Relaxed structures: amorphous Co79Zr16B5

A learned potential made each cell by melting and quenching, and DFT then relaxed it at 0 K.

A cell of the glass, with its volume free (5 B, 79 Co and 16 Zr atoms), relaxed in r2SCAN:
100
Lattice="10.7404 0 0 0 10.7404 0 0 0 10.7404" pbc="T T T"
Zr 10.369 4.24 0.117
Co 0.473 9.543 0.246
Co 6.481 8.452 0.328
Co 4.782 2.339 0.507
Co 0.419 1.132 0.565
Co 2.43 8.181 0.651
Co 9.018 8.7 0.787
Co 4.438 9.41 1.045
Zr 6.862 4.334 1.191
Co 4.038 4.557 1.244
Co 8.955 0.742 1.394
Co 1.532 5.786 1.744
Co 9.53 6.119 1.745
Zr 2.151 2.8 1.908
Zr 4.647 6.964 1.857
Co 0.362 7.879 1.92
Co 6.918 1.779 2.039
Co 7.316 6.962 1.981
Co 4.701 0.672 2.126
Co 8.987 3.104 2.398
Zr 7.007 9.776 2.445
Zr 2.144 10.168 2.462
Co 10.179 9.952 2.624
Co 0.057 1.774 2.999
Co 2.51 7.586 3.136
Co 0.11 4.339 3.243
Co 3.19 5.095 3.369
Zr 4.749 2.91 3.529
B 7.219 3.365 3.506
B 10.569 6.59 3.457
Co 8.994 8.021 3.472
Co 5.711 5.277 3.646
Co 4.571 8.973 3.605
Co 8.774 0.676 3.763
Co 2.813 1.239 4.018
Zr 8.357 5.471 4.106
Co 6.365 7.523 4.131
Co 0.633 8.483 4.2
Co 6.775 1.485 4.393
Co 1.393 5.912 4.451
Co 0.619 0.228 4.604
Co 7.129 9.508 4.886
Co 3.86 6.904 4.971
Zr 1.732 3.232 5.241
Co 2.732 9.216 5.181
Co 9.579 9.667 5.185
Zr 4.865 0.09 5.282
Zr 9.174 2.781 5.394
Co 6.538 3.646 5.469
Co 10.293 7.007 5.606
Co 4.202 4.664 5.662
B 1.661 7.487 5.693
Co 6.107 6.045 5.948
Co 8.037 0.442 6.128
Co 2.192 0.64 6.146
Co 4.128 2.371 6.338
Co 10.511 4.847 6.37
Co 5.215 8.345 6.358
Zr 8.164 7.866 6.545
Co 2.243 5.652 6.626
Co 0.645 9.124 6.724
Co 10.631 0.979 6.776
Co 8.069 5.094 6.838
Co 6.318 1.747 7.034
B 0.224 2.937 7.199
Co 2.916 7.802 7.223
B 7.52 3.263 7.511
Co 5.709 4.154 7.61
Co 6.686 9.914 7.561
Co 4.477 6.19 7.687
Co 2.827 9.988 7.702
Co 9.276 10.031 7.683
Co 0.711 6.887 7.795
Co 2.054 1.992 7.94
Co 3.276 4.013 7.87
Co 4.733 0.2 8.005
Co 6.731 6.682 8.242
Co 8.381 1.424 8.273
Co 9.347 3.546 8.284
Co 0.955 4.402 8.418
Co 9.498 5.998 8.509
Co 4.426 2.214 8.845
Co 0.675 10.55 8.766
Co 10.048 8.394 9.071
Co 0.102 2.01 9.2
Co 1.734 8.509 9.199
Zr 4.675 8.472 9.179
Co 7.601 4.754 9.259
Co 7.776 8.8 9.27
Co 6.599 2.728 9.421
Co 4.819 4.349 9.775
Zr 2.672 5.945 9.859
Co 9.306 10.709 9.974
Co 2.346 3.173 10.084
Zr 2.908 0.441 10.241
Zr 6.484 0.334 10.297
Co 5.823 6.286 10.385
Co 8.301 6.669 10.449
Co 0.203 6.863 10.527
Co 8.607 2.369 10.554

A cell of the glass, with its volume free (5 B, 79 Co and 16 Zr atoms), relaxed in r2SCAN:
100
Lattice="10.7409 0 0 0 10.7409 0 0 0 10.7409" pbc="T T T"
Co 10.048 0.038 0.297
Co 5.918 1.457 0.259
Co 6.55 5.654 0.321
Co 1.719 2.8 0.53
Co 8.015 3.28 0.757
Co 8.992 5.406 0.969
Zr 3.523 9.24 1.115
Co 6.15 9.858 1.147
Co 1.556 0.672 1.177
Co 8.004 0.741 1.326
Co 7.677 7.753 1.315
Co 0.866 9.2 1.295
Co 10.199 7.292 1.388
Co 5.847 3.413 1.507
Co 10.02 2.134 1.587
Co 5.341 7.445 1.622
Co 2.047 6.942 1.662
Zr 0.793 4.628 1.939
Co 9.196 9.432 1.957
Zr 4.075 5.212 2.058
Zr 3.683 1.885 2.176
Co 5.991 1.041 2.698
Co 10.71 0.233 2.929
Zr 7.267 5.374 2.88
Co 7.66 2.508 3.007
Co 9.464 3.835 3.222
Co 7.159 9.723 3.213
B 8.429 0.643 3.297
Co 2.331 10.531 3.311
Co 4.709 10.009 3.431
Co 10.076 6.136 3.484
Co 1.295 2.139 3.556
Co 8.584 7.86 3.618
Co 6.162 7.672 3.719
Co 3.692 7.817 3.675
Zr 0.843 8.339 3.682
Co 5.442 3.265 3.847
Co 2.244 5.979 3.991
Co 3.111 3.741 4.305
Co 9.273 10.042 4.5
Co 0.79 4.236 4.706
Zr 9.636 2.122 5.048
Co 7.389 3.864 5.058
B 0.518 6.227 5.095
Zr 4.977 5.815 5.203
Zr 6.738 0.829 5.256
Co 3.044 9.436 5.301
Co 7.626 6.508 5.375
Zr 3.6 1.336 5.481
Co 9.399 5.038 5.504
Co 5.439 9.043 5.523
Co 9.928 7.628 5.745
Co 7.74 8.832 5.679
Co 1.985 7.358 6.046
Zr 0.601 10.374 5.962
Co 1.463 2.6 6.15
Co 5.492 3.313 6.319
Co 2.768 4.877 6.464
Co 8.684 0.167 6.929
Co 4.077 7.848 6.917
Co 0.511 5.698 7.014
Co 7.825 2.656 7.112
Co 7.139 4.968 7.149
Co 4.391 10.322 7.287
Co 6.653 7.415 7.443
Co 8.953 6.401 7.553
Co 10.332 1.819 7.664
Co 9.6 4.024 7.659
Co 4.84 5.501 7.741
Co 2.264 9.29 7.713
Co 6.693 9.767 7.695
Co 1.863 0.915 7.787
Co 3.743 3.046 7.757
Co 5.849 1.362 7.875
Co 0.363 7.995 7.879
Co 8.826 8.703 7.975
Co 2.52 6.478 8.32
Co 10.413 10.346 8.536
Zr 1.446 3.611 8.595
B 5.012 7.254 8.607
B 3.551 4.761 9.02
B 6.438 6.094 8.996
Co 3.91 8.818 9.221
Zr 5.918 3.616 9.297
Zr 8.321 1.486 9.424
Co 8.258 4.711 9.44
Co 5.719 10.397 9.633
Zr 3.508 1.069 9.664
Zr 10.626 6.041 9.651
Co 8.141 7.115 9.75
Co 0.542 1.465 9.831
Co 1.531 9.952 9.859
Co 4.309 6.305 10.236
Co 1.878 7.699 10.249
Co 6.044 8.104 10.151
Co 10.167 8.589 10.167
Co 8.021 9.586 10.203
Co 10.144 3.502 10.357
Co 3.796 3.517 10.637
Co 2.189 5.237 10.583

A cell of the glass, with its volume free (5 B, 79 Co and 16 Zr atoms), relaxed in r2SCAN:
100
Lattice="10.7458 0 0 0 10.7458 0 0 0 10.7458" pbc="T T T"
Zr 0.472 4.283 0.091
Zr 8.445 0.95 0.272
Co 3.396 10.032 0.342
Co 5.841 10.48 0.424
Co 8.634 7.657 0.482
Co 0.107 1.524 0.728
Co 2.394 6.146 0.749
Co 6.358 7.728 1.049
Co 10.054 9.561 1.057
Co 1.638 8.441 1.248
Co 8.834 5.326 1.339
Co 10.598 7.014 1.316
Zr 4.833 3.445 1.435
Co 4.011 8.002 1.358
Co 2.306 2.256 1.475
Co 1.534 10.743 1.555
Co 7.463 3.274 1.653
Co 7.727 9.572 1.744
B 4.284 6.038 1.905
Co 9.729 3.111 2.02
Co 3.972 0.772 2.052
Co 6.547 1.182 2.14
Co 6.356 5.533 2.104
Co 2.45 4.483 2.257
Co 5.417 9.633 2.586
Co 7.981 7.058 2.881
B 1.077 7.69 2.997
Co 10.573 0.697 3.122
Co 2.741 6.701 3.14
Co 0.804 2.957 3.337
Co 5.327 7.413 3.319
Zr 0.174 5.513 3.363
Co 8.372 4.655 3.539
Co 4.39 5.07 3.634
Zr 9.866 8.845 3.616
Zr 2.852 9.352 3.563
Co 2.134 1.069 3.727
Co 3.481 2.923 3.655
Co 6.244 3.427 3.788
Co 7.388 10.239 3.915
Zr 8.492 2.055 4.166
Zr 5.137 1.081 4.358
Co 6.515 5.656 4.566
Co 2.071 4.301 5.037
Co 9.194 6.435 5.004
Co 1.235 7.714 5.04
Co 5.082 9.295 4.977
Co 0.777 10.212 5.304
Co 10.281 3.864 5.444
B 2.654 0.383 5.52
Co 0.583 1.754 5.469
Zr 3.88 6.916 5.547
Zr 7.157 7.958 5.523
Co 4.834 3.995 5.607
Co 9.014 10.607 5.62
Co 3.222 2.308 6.014
Co 8.087 4.434 6.006
Co 6.762 10.585 6.231
Co 2.934 9.258 6.327
Co 9.989 8.356 6.385
Co 4.407 0.234 6.716
Co 9.402 2.117 6.839
Co 6.02 5.67 6.915
Zr 0.492 5.904 6.89
Zr 6.482 2.316 7.019
Co 3.206 4.991 7.028
B 1.038 9.253 7.02
Co 8.659 6.344 7.36
Co 5.391 8.845 7.399
Co 1.863 0.511 7.472
Co 10.318 10.625 7.507
Co 8.073 9.191 7.655
Zr 1.54 3.109 7.848
Co 1.916 7.716 7.853
Co 9.757 4.058 8.109
Co 8.126 0.635 8.233
Co 4.261 7.018 8.227
Co 3.965 1.839 8.339
Co 7.508 4.435 8.455
Co 9.719 8.003 8.732
Co 3.525 10.048 8.748
Co 5.895 0.036 8.753
B 8.419 2.516 8.753
Zr 4.89 4.284 8.866
Zr 6.887 7.026 9.041
Co 10.392 1.743 9.122
Co 2.476 5.636 9.157
Zr 0.859 9.768 9.625
Co 9.259 5.854 9.724
Co 6.541 2.367 9.871
Co 0.7 6.997 9.926
Co 5.116 8.672 9.932
Co 2.027 1.404 9.951
Co 2.938 7.89 9.965
Co 7.699 9.387 9.959
Co 8.811 3.512 10.397
Co 2.908 3.623 10.352
Co 4.395 1.422 10.482
Co 6.893 4.904 10.692
Co 4.712 6.14 10.687

A cell of the glass, with its volume free (5 B, 79 Co and 16 Zr atoms), relaxed in r2SCAN:
100
Lattice="10.739 0 0 0 10.739 0 0 0 10.739" pbc="T T T"
Co 9.21 3.296 0.067
Co 0.567 6.949 0.17
Co 8.254 9.787 0.204
Co 6.907 0.932 0.54
Co 2.728 2.22 0.678
Zr 6.594 4.112 0.653
Co 4.402 6.165 1.058
Co 2.283 4.768 1.27
Zr 2.74 8.878 1.347
Co 1.073 0.374 1.364
Co 10.182 8.751 1.435
Co 0.719 2.861 1.476
Co 10.439 4.858 1.475
Zr 6.071 8.732 1.459
Co 4.81 0.668 1.724
Zr 9.33 1.168 1.658
Co 4.477 3.28 1.779
Zr 8.577 6.588 1.854
Co 6.669 2.19 2.499
Co 6.13 6.034 2.628
Co 8.389 9.627 2.676
Co 2.74 0.736 2.771
Co 8.243 3.855 2.937
Zr 0.945 6.771 2.914
B 10.171 3.447 3.004
Co 2.588 2.998 3.085
Co 3.654 5.105 3.17
Co 4.154 7.361 3.18
Co 4.37 9.745 3.377
Co 6.605 0.138 3.514
Co 0.526 1.768 3.517
B 9.829 5.14 3.599
Co 5.764 4.04 3.674
Zr 0.301 9.8 3.67
Co 9.293 7.685 3.95
B 2.586 8.423 3.934
Co 4.577 1.974 3.96
Co 1.07 4.391 3.986
Co 8.883 1.144 4.178
Zr 6.59 8.267 4.436
Co 2.514 10.262 4.791
Co 7.082 2.396 4.896
Co 2.566 6.33 4.91
Co 2.279 1.781 5.09
Zr 7.705 5.46 5.051
Co 4.968 5.978 5.118
Co 8.782 9.802 5.17
Co 3.191 4.056 5.288
Co 10.458 6.145 5.4
B 7.315 0.44 5.486
Zr 9.893 3.304 5.528
Co 3.964 8.334 5.466
B 10.3 8.195 5.579
Co 0.114 0.889 5.664
Co 1.493 8.153 5.746
Zr 4.905 10.729 5.73
Co 5.404 3.638 5.964
Co 8.555 7.737 6.405
Co 1.365 5.138 6.678
Co 3.835 2.189 6.753
Co 6.029 7.645 6.839
Co 10.461 9.702 6.902
Co 8.708 1.022 6.953
Co 1.483 2.837 6.988
Co 7.605 3.487 7.019
Co 7.125 9.716 6.96
Co 6.363 1.543 7.123
Co 5.968 5.401 7.29
Co 9.325 5.24 7.389
Zr 2.247 10.274 7.382
Zr 3.402 6.973 7.527
Co 3.363 4.379 7.796
Co 0.14 1.232 8.002
Zr 0.152 7.322 8.061
Co 4.824 9.242 8.061
Co 4.463 0.78 8.45
Co 7.833 6.864 8.351
Co 9.515 3.118 8.503
Co 5.343 3.307 8.484
Co 8.831 9.505 8.455
Co 2.695 2.258 8.949
Co 6.761 0.118 9.01
Co 7.529 4.669 9.003
Co 7.295 2.349 9.269
Co 5.107 5.628 9.356
Co 6.761 8.582 9.359
Zr 0.985 4.359 9.507
Co 2.589 8.639 9.503
Co 9.04 0.963 9.65
Co 4.689 7.778 10.039
Zr 0.289 9.853 9.955
Co 9.339 5.575 10.053
Co 2.717 6.306 10.072
Co 0.569 1.78 10.179
Co 9.093 7.827 10.199
Co 2.792 0.239 10.26
Co 3.76 4.048 10.275
Co 4.966 1.914 10.397
Co 4.926 10.11 10.374
Co 6.836 6.584 10.608
